Relaxed surfaces of AgInSnSe4 (I-4)

Miller indices refer to the conventional cell with roughly a = 5.8 Å, c = 11.3 Å. A slab's termination, or an adsorbate's site, needn't be the most stable one. Unless it was free, the lattice is the bulk crystal's, which may come from another functional.

A (101) slab (3 Ag, 3 In, 12 Se and 3 Sn atoms), relaxed in r2SCAN+rVV10 with the first 7 atoms held:
21
Lattice="5.9529 0 0 -2.9764 6.3474 0 0 0 28.8676" pbc="T T F"
Se 1.556 5.675 12.458
Ag 2.976 3.556 13.135
Se 1.385 1.518 13.66
Sn 0 6.032 14.449
Se -1.556 4.182 15.269
In 0 2.16 15.764
Se 4.568 0.058 16.41
Se 4.387 2.046 7.075
Ag 5.629 0.286 8.396
Se 1.445 4.329 8.39
Sn 3.066 2.463 9.103
Se 1.509 0.676 10.147
In 0.001 4.918 10.442
Se 4.567 2.872 11.184
Se 1.475 2.805 17.849
Ag 3.115 0.794 18.454
Se -1.587 5.112 18.736
Sn -0.16 3.201 19.749
In 2.493 5.584 20.36
Se 4.235 1.44 20.776
Se 1.265 3.854 21.751

A (103) slab (4 Ag, 4 In, 16 Se and 4 Sn atoms), relaxed in r2SCAN+rVV10 with the first 10 atoms held:
28
Lattice="5.9529 0 0 -2.9764 10.5434 0 0 0 26.8496" pbc="T T F"
Ag 2.976 0.46 11.157
Se 1.556 2.634 11.626
Se 1.591 6.339 12.251
In 2.976 8.483 12.739
Se 1.42 10.482 13.319
Sn 0 1.951 13.531
Se 4.361 3.933 13.761
Ag 0 5.962 14.322
Se -1.42 8.136 14.792
Se 1.591 1.297 15.416
Se 1.721 3.125 7.669
Sn 2.384 0.578 8.129
Se 1.243 7.554 8.184
Ag 2.57 5.428 8.601
Se 4.793 0.667 9.203
In -0.07 2.981 9.503
Sn 0.059 6.982 10.244
Se 4.437 4.941 10.335
Se -1.58 8.943 10.632
In 3.012 3.409 15.904
Se 1.427 5.414 16.567
Sn 2.953 7.438 16.666
Se 1.642 9.656 16.714
Ag 0.116 1.155 17.596
In -0.418 9.573 18.168
Se 4.021 2.69 18.283
Se -1.599 7.426 18.803
Se 2.291 1.363 19.269

A (110) slab (8 Ag, 8 In, 32 Se and 8 Sn atoms), relaxed in r2SCAN+rVV10:
56
Lattice="8.4186 0 0 0 11.2126 0 0 0 31.2867" pbc="T T F"
Sn 6.602 6.792 6.821
Se 5.015 4.542 7.156
Se 7.373 4.267 7.348
Se 2.17 1.743 8.456
Se 2.131 6.968 9.251
Se 6.265 7.499 9.415
Se 6.318 1.335 9.492
In 4.441 5.708 9.499
Ag 8.194 5.696 9.576
In 0.413 0.667 9.757
Ag 3.674 0.387 9.9
Se 8.396 9.764 11.193
Se 4.04 4.009 11.415
Sn 2.124 8.382 11.379
Se 4.336 9.687 11.425
Se 0.101 3.964 11.511
Sn 6.257 2.774 11.561
Se 6.362 7.135 13.386
Ag 8.346 11.128 13.443
Se 2.115 1.47 13.451
Ag 4.202 5.595 13.526
In 0.034 5.579 13.556
Se 2.08 7.18 13.638
In 4.218 11.159 13.583
Se 6.279 1.513 13.786
Se 4.315 3.999 15.637
Sn 6.33 8.36 15.63
Se 4.103 9.605 15.65
Se 0.111 9.653 15.634
Sn 2.088 2.753 15.656
Se 8.308 4.046 15.653
Se 2.14 7.119 17.501
Se 6.338 1.574 17.649
In 4.201 5.553 17.704
In 8.385 11.186 17.731
Ag 0.073 5.521 17.843
Se 6.303 7.076 17.835
Ag 4.217 11.201 17.76
Se 2.057 1.528 17.901
Sn 2.161 8.38 19.725
Se 8.318 9.57 19.776
Sn 6.295 2.775 19.908
Se 4.083 4.081 19.862
Se 4.379 9.615 19.871
Se 0.022 4.158 20.094
Ag 4.745 5.993 21.387
In 8.006 6.274 21.529
Ag 0.225 0.09 21.711
In 3.978 0.102 21.788
Se 2.1 6.942 21.795
Se 2.154 1.893 21.872
Se 6.288 1.361 22.036
Se 6.248 7.349 22.83
Se 1.045 9.873 23.939
Se 3.404 10.148 24.13
Sn 1.816 1.185 24.466

A (102) slab (6 Ag, 6 In, 24 Se and 6 Sn atoms), relaxed in r2SCAN+rVV10 with the first 21 atoms held:
42
Lattice="5.9529 0 0 0 16.3545 0 0 0 26.983" pbc="T T F"
Se 1.385 15.932 11.281
Ag 2.976 1.677 11.439
Se 1.591 7.656 11.375
In 2.976 9.854 11.439
Sn 2.976 13.943 11.439
Se 1.556 3.901 11.479
Se 1.42 11.928 11.62
Se 4.361 5.588 13.322
Se 4.568 13.666 13.415
Sn 0 3.599 13.48
Ag 0 7.687 13.48
Se 4.533 9.911 13.52
In 0 15.865 13.48
Se 4.396 1.584 13.661
Se 1.385 11.599 15.363
Se 1.591 3.322 15.456
In 2.976 5.521 15.52
Sn 2.976 9.609 15.52
Ag 2.976 13.698 15.52
Se 1.556 15.922 15.56
Se 1.42 7.594 15.702
Se 1.286 8.057 7.169
Se 1.759 3.614 7.505
Ag 2.577 6.051 7.987
Sn 2.435 1.205 8.436
In 5.906 3.877 9.31
Sn 0.063 7.936 9.279
Se 4.351 9.904 9.254
Se 4.217 14.254 9.345
Se 4.818 1.555 9.494
Se 4.45 5.932 9.776
Ag 5.513 12.133 9.847
Se 4.609 1.589 17.139
In 5.504 11.668 17.071
Sn 5.925 15.778 17.538
Ag 0.146 3.751 17.636
Se 4.233 9.598 17.738
Se 4.039 5.389 17.978
Se 4.362 13.787 17.953
In 2.523 1.835 18.553
Se 2.318 4.319 19.244
Se 1.385 16.183 19.62
